Relaxed surfaces of SnPb11In6I6Te12 (Cm)

Miller indices refer to the conventional cell with roughly a = 12.7 Å, b = 13.7 Å, c = 14.3 Å, beta = 90.1°. A slab's termination, or an adsorbate's site, needn't be the most stable one. Unless it was free, the lattice is the bulk crystal's, which may come from another functional.

A (100) slab (12 I, 12 In, 22 Pb, 2 Sn and 24 Te atoms), relaxed in r2SCAN+rVV10 with the first 36 atoms held:
72
Lattice="13.6863 0 0 0 14.3198 0 0 0 24.8151" pbc="T T F"
I 0 3.548 10.541
I 4.563 3.518 10.555
I 9.124 3.518 10.555
Pb 6.843 0.941 10.804
Pb 2.285 0.969 10.797
Pb 11.402 0.969 10.797
Pb 2.304 6.097 10.828
Pb 11.382 6.097 10.828
Sn 6.843 6.225 10.791
Te 0 8.247 10.787
Te 4.601 8.261 10.771
Te 9.085 8.261 10.771
Te 0 13.105 10.774
Te 4.552 13.109 10.772
Te 9.135 13.109 10.772
In 2.256 10.707 11.241
In 11.431 10.707 11.241
In 6.843 10.727 11.26
In 6.843 3.666 13.555
In 2.277 3.545 13.672
In 11.409 3.545 13.672
Te 0 1.137 14.135
Te 4.57 1.147 14.131
Te 9.116 1.147 14.131
Pb 2.273 8.14 14.096
Pb 6.843 8.089 14.107
Pb 11.413 8.14 14.096
Pb 2.297 13.315 14.101
Pb 6.843 13.312 14.107
Pb 11.39 13.315 14.101
Te 0 5.973 14.227
Te 4.539 5.97 14.165
Te 9.147 5.97 14.165
I 0 10.72 14.359
I 4.562 10.697 14.361
I 9.124 10.697 14.361
In 0 3.544 7.326
In 4.56 3.515 7.354
In 9.126 3.515 7.354
Te 2.274 1.111 7.786
Te 6.843 1.102 7.791
Te 11.413 1.111 7.786
Te 2.292 5.938 7.816
Te 11.394 5.938 7.816
Pb 0 8.067 7.806
Pb 4.562 8.091 7.789
Pb 9.125 8.091 7.789
Pb 0 13.288 7.792
Pb 4.557 13.29 7.79
Pb 9.129 13.29 7.79
Te 6.843 5.939 7.892
I 2.284 10.669 7.916
I 6.843 10.693 7.909
I 11.403 10.669 7.916
I 2.285 3.537 16.965
I 11.402 3.537 16.965
I 6.843 3.575 16.984
Pb 0 0.965 17.117
Pb 4.559 0.988 17.111
Pb 9.127 0.988 17.111
Pb 4.541 6.148 17.144
Pb 9.145 6.148 17.144
Sn 0 6.26 17.13
Te 2.243 8.297 17.102
Te 6.843 8.281 17.112
Te 11.443 8.297 17.102
Te 2.291 13.142 17.108
Te 6.843 13.136 17.11
Te 11.396 13.142 17.108
In 4.578 10.736 17.568
In 9.108 10.736 17.568
In 0 10.758 17.584

A (010) slab (12 I, 12 In, 22 Pb, 2 Sn and 24 Te atoms), relaxed in r2SCAN+rVV10 with the first 48 atoms held:
72
Lattice="12.6902 0 0 0.0714 14.3196 0 0 0 30.404" pbc="T T F"
Pb 11.042 0.981 11.78
Te 8.028 1.16 11.78
I 4.446 3.59 11.78
In 1.116 3.693 11.78
Te 8.145 5.996 11.78
Sn 11.055 6.265 11.78
Pb 1.689 8.112 11.78
Te 4.715 8.287 11.78
I 8.3 10.742 11.78
In 11.546 10.765 11.78
Te 4.727 13.145 11.78
Pb 1.716 13.336 11.78
Te 11.045 8.301 14.022
In 5.182 10.745 14.036
Pb 4.689 1.008 14.065
Te 1.679 1.171 14.053
In 7.578 3.57 14.058
I 10.805 3.559 14.061
Te 1.737 5.994 14.085
Pb 4.746 6.137 14.084
Pb 8.024 8.163 14.054
I 1.956 10.719 14.062
Te 11.07 13.149 14.072
Pb 8.055 13.338 14.077
Pb 11.034 1.008 16.339
In 1.232 3.57 16.346
I 4.46 3.559 16.343
Te 8.082 5.994 16.319
Pb 11.091 6.137 16.319
I 8.302 10.719 16.342
Te 4.725 13.149 16.332
Pb 1.71 13.338 16.327
Te 8.024 1.171 16.351
Pb 1.679 8.163 16.35
Te 4.7 8.301 16.382
In 11.527 10.745 16.368
Pb 4.697 0.981 18.624
Te 1.683 1.16 18.624
I 10.791 3.59 18.624
In 7.461 3.693 18.624
Te 1.8 5.996 18.624
Sn 4.71 6.265 18.624
Pb 8.035 8.112 18.624
Te 11.06 8.287 18.624
I 1.955 10.742 18.624
In 5.201 10.765 18.624
Te 11.072 13.145 18.624
Pb 8.061 13.336 18.624
Te 7.647 1.056 7.262
Pb 10.564 1.087 7.41
In 7.484 3.292 9.417
I 10.776 3.503 9.353
Te 11.002 13.221 9.473
Pb 7.925 13.415 9.522
Te 1.689 5.998 9.593
I 1.921 10.782 9.551
Te 11.104 8.285 9.662
In 4.978 10.812 9.747
Pb 4.566 5.97 9.774
Pb 8.218 8.278 9.799
Pb 10.911 5.97 20.63
Pb 1.873 8.278 20.605
Te 4.759 8.285 20.741
In 11.323 10.812 20.657
Te 8.035 5.998 20.811
I 8.266 10.782 20.853
Te 4.657 13.221 20.93
Pb 1.58 13.415 20.882
In 1.139 3.292 20.987
I 4.431 3.503 21.051
Pb 4.219 1.087 22.994
Te 1.302 1.056 23.142

A (100) slab (12 I, 12 In, 22 Pb, 2 Sn and 24 Te atoms), relaxed in r2SCAN+rVV10 with the first 18 atoms held:
72
Lattice="13.6863 0 0 0 14.3198 0 0 0 26.9929" pbc="T T F"
In 6.843 3.666 13.438
In 2.277 3.545 13.555
In 11.409 3.545 13.555
Te 0 1.137 14.018
Te 4.57 1.147 14.013
Te 9.116 1.147 14.013
Te 4.539 5.97 14.048
Te 9.147 5.97 14.048
Pb 2.273 8.14 13.979
Pb 6.843 8.089 13.989
Pb 11.413 8.14 13.979
Pb 2.297 13.315 13.984
Pb 6.843 13.312 13.99
Pb 11.39 13.315 13.984
Te 0 5.973 14.11
I 0 10.72 14.242
I 4.562 10.697 14.243
I 9.124 10.697 14.243
In 4.493 3.512 7.278
In 9.193 3.512 7.278
Te 2.261 1.114 7.644
Te 6.843 1.113 7.646
Te 11.425 1.114 7.644
Te 2.27 5.931 7.659
Te 11.417 5.931 7.659
Pb 4.53 8.046 7.729
Pb 9.156 8.046 7.729
Pb 0 13.316 7.739
Pb 4.527 13.319 7.727
Pb 9.16 13.319 7.727
Te 6.843 5.917 7.802
Pb 0 8.037 7.793
I 2.284 10.666 7.761
I 6.843 10.687 7.775
I 11.403 10.666 7.761
I 0 3.546 10.533
I 4.559 3.516 10.505
I 9.127 3.516 10.505
Pb 6.843 0.918 10.624
Pb 2.259 0.979 10.609
Pb 11.427 0.979 10.609
Pb 2.277 6.062 10.623
Pb 11.409 6.062 10.623
Sn 6.843 6.242 10.672
Te 4.582 8.261 10.738
Te 9.104 8.261 10.738
Te 0 13.087 10.745
Te 4.544 13.101 10.738
Te 9.143 13.101 10.738
Te 0 8.251 10.807
In 2.277 10.7 10.976
In 6.843 10.715 10.967
In 11.41 10.7 10.976
I 2.281 3.526 16.948
I 11.405 3.526 16.948
Sn 0 6.486 16.932
Pb 0 0.854 16.991
Pb 4.589 0.95 16.991
Pb 9.098 0.95 16.991
I 6.843 3.583 16.965
Pb 4.58 6.152 17.019
Pb 9.106 6.152 17.019
Te 2.248 8.32 17.034
Te 6.843 8.29 17.022
Te 11.438 8.32 17.034
Te 2.31 13.12 17.022
Te 6.843 13.106 17.028
Te 11.376 13.12 17.022
In 0 10.804 17.443
In 4.603 10.755 17.413
In 9.084 10.755 17.413
In 0 4.215 18.998

A (20-1) slab (12 I, 12 In, 22 Pb, 2 Sn and 24 Te atoms), relaxed in r2SCAN+rVV10 with the first 39 atoms held:
72
Lattice="13.6863 0 0 -6.8432 15.6915 0 0 0 28.9255" pbc="T T F"
Pb 4.57 8.136 11.53
Pb 9.117 8.136 11.53
Pb 0 8.094 11.56
Te -4.552 13.932 12.271
Te 0 13.929 12.274
Te 4.552 13.932 12.271
Te -2.304 6.18 12.47
Te 2.304 6.18 12.47
Te 6.843 6.208 12.526
In 0 3.826 12.844
In 4.566 3.762 13
In 9.121 3.762 13
In -2.256 11.925 13.671
In 2.256 11.925 13.671
In 6.843 11.951 13.68
Te 4.601 9.497 14.23
Te 9.085 9.497 14.23
Te 0 9.491 14.25
Te 6.843 1.747 14.397
Te 2.273 1.755 14.389
Te 11.414 1.755 14.389
Sn 6.843 7.643 15.072
Pb -2.304 7.541 15.157
Pb 2.304 7.541 15.157
Pb -2.297 15.466 15.232
Pb 2.297 15.466 15.232
Pb 6.843 15.466 15.239
I 0 5.094 15.925
I 4.563 5.072 15.95
I 9.124 5.072 15.95
I -4.562 13.177 16.528
I 0 13.197 16.517
I 4.562 13.177 16.528
Pb 2.285 2.838 17.202
Pb 6.843 2.816 17.221
Pb 11.402 2.838 17.202
Pb -2.273 10.731 17.32
Pb 2.273 10.731 17.32
Pb 6.843 10.688 17.351
In 2.287 1.021 7.441
In 11.399 1.021 7.441
Te 6.843 14.784 8.57
Te -2.267 14.852 8.587
Te 2.267 14.852 8.587
Pb -4.487 12.858 9.479
Pb 0 12.877 9.498
Pb 4.487 12.858 9.479
I 2.27 2.507 10.163
I 11.416 2.507 10.163
I -2.277 10.541 10.59
I 2.277 10.541 10.59
I 6.843 10.594 10.628
Pb 4.48 0.212 11.404
Pb 9.206 0.212 11.404
Pb 0 0.301 11.354
Te 0 0.848 18.058
Te 4.554 0.849 18.058
Te 9.132 0.849 18.058
Te 4.54 8.73 18.176
Te 9.147 8.73 18.176
Te 0 8.819 18.205
In 6.843 6.602 18.695
In -4.53 14.539 19.401
In 4.53 14.539 19.401
In 0 14.489 19.469
Te -2.25 12.085 20.023
Te 2.25 12.085 20.023
Te 6.843 12.013 20.101
Sn 0 10.258 20.707
Pb 4.629 10.038 20.852
Pb 9.057 10.038 20.852
I 6.843 7.718 21.719

A (201) slab (12 I, 12 In, 22 Pb, 2 Sn and 24 Te atoms), relaxed in r2SCAN+rVV10 with the first 39 atoms held:
72
Lattice="13.6863 0 0 6.8432 15.6336 0 0 0 29.053" pbc="T T F"
Pb 4.547 3.536 11.625
Pb 9.14 3.536 11.625
Pb 13.686 3.531 11.629
Te 11.445 13.356 12.342
Te 15.928 13.356 12.342
Te 6.843 13.337 12.351
Te 6.843 5.479 12.525
Te 11.414 5.491 12.525
Te 15.959 5.491 12.525
In 13.686 8.027 13.022
In 4.566 7.868 13.079
In 9.121 7.868 13.079
In 9.099 15.401 13.765
In 13.686 15.412 13.79
In 18.274 15.401 13.765
Te 13.686 2.148 14.311
Te 4.552 2.153 14.311
Te 9.135 2.153 14.311
Te 11.382 9.885 14.514
Te 15.991 9.885 14.514
Te 6.843 9.862 14.573
Pb 2.285 4.135 15.218
Pb 6.843 4.106 15.213
Pb 11.402 4.135 15.218
Pb 13.686 11.845 15.321
Pb 9.117 11.896 15.332
Pb 18.256 11.896 15.332
I 4.563 6.563 16.031
I 9.124 6.563 16.031
I 13.686 6.596 16.031
I 6.843 14.147 16.619
I 11.405 14.126 16.611
I 15.968 14.126 16.611
Pb 11.382 8.809 17.328
Pb 15.99 8.809 17.328
Sn 6.843 8.941 17.346
Pb 2.297 0.99 17.436
Pb 6.843 0.985 17.441
Pb 11.39 0.99 17.436
In 6.843 10.557 7.54
Te 9.151 12.422 8.664
Te 18.222 12.422 8.664
Te 13.686 12.362 8.762
Pb 6.843 14.352 9.494
Pb 11.476 14.368 9.511
Pb 15.897 14.368 9.511
I 6.843 9.088 10.299
I 2.273 1.048 10.748
I 11.413 1.048 10.748
I 6.843 1.098 10.706
Pb 9.065 11.373 11.463
Pb 18.307 11.373 11.463
Sn 13.686 11.562 11.519
Te 9.09 10.811 18.152
Te 13.686 10.781 18.154
Te 18.282 10.811 18.152
Te 4.551 2.991 18.272
Te 9.135 2.991 18.272
Te 13.686 3.027 18.268
In 2.33 5.156 19.009
In 11.356 5.156 19.009
In 6.843 12.83 19.535
In 11.448 12.876 19.565
In 15.924 12.876 19.565
Te 9.12 15.312 20.149
Te 13.686 15.266 20.094
Te 18.253 15.312 20.149
Pb 4.479 1.612 20.931
Pb 9.208 1.612 20.931
Pb 13.686 1.766 21.009
I 2.305 4.003 21.892
I 11.381 4.003 21.892
